Relaxed crystal structures

La2Au3Sn6 (I4mm), relaxed in r2SCAN:
{"group": "I4mm", "cell": {"a": 4.585, "c": 27.178}, "sites": [["La", "2a", 0, 0, 0], ["La", "2a", 0, 0, 0.3076], ["Au", "2a", 0, 0, 0.5513], ["Au", "4b", 0, 0.5, 0.4001], ["Sn", "2a", 0, 0, 0.4547], ["Sn", "2a", 0, 0, 0.8386], ["Sn", "4b", 0, 0.5, 0.1086], ["Sn", "4b", 0, 0.5, 0.2148]]}

K5AuSn4 (I-4), relaxed in r2SCAN:
{"group": "I-4", "cell": {"a": 10.486, "c": 7.184}, "sites": [["Sn", "8g", 0.1339, 0.0511, 0.8601], ["K", "8g", 0.2372, 0.1274, 0.3756], ["Au", "2d", 0, 0.5, 0.75], ["K", "2c", 0, 0.5, 0.25]]}

Cs2AuSn2 (I-4), relaxed in r2SCAN:
{"group": "I-4", "cell": {"a": 12.329, "c": 6.673}, "sites": [["Sn", "8g", 0.1159, 0.048, 0.8534], ["Cs", "8g", 0.265, 0.133, 0.3588], ["Au", "2d", 0, 0.5, 0.75], ["Au", "2b", 0, 0, 0.5]]}

Fr3AuSn4 (Imm2), relaxed in r2SCAN:
{"group": "Imm2", "cell": {"a": 7.525, "b": 14.873, "c": 6.673}, "sites": [["Fr", "2a", 0, 0, 0], ["Fr", "4d", 0, 0.2524, 0.2362], ["Au", "2b", 0, 0.5, 0.3628], ["Sn", "4c", 0.292, 0, 0.511], ["Sn", "4d", 0, 0.3967, 0.7183]]}

Fr3AuSn4 (P-4m2), relaxed in r2SCAN:
{"group": "P-4m2", "cell": {"a": 7.459, "c": 6.701}, "sites": [["Au", "1a", 0, 0, 0], ["Sn", "4j", 0.2074, 0, 0.3513], ["Fr", "2g", 0, 0.5, 0.1459], ["Fr", "1c", 0.5, 0.5, 0.5]]}
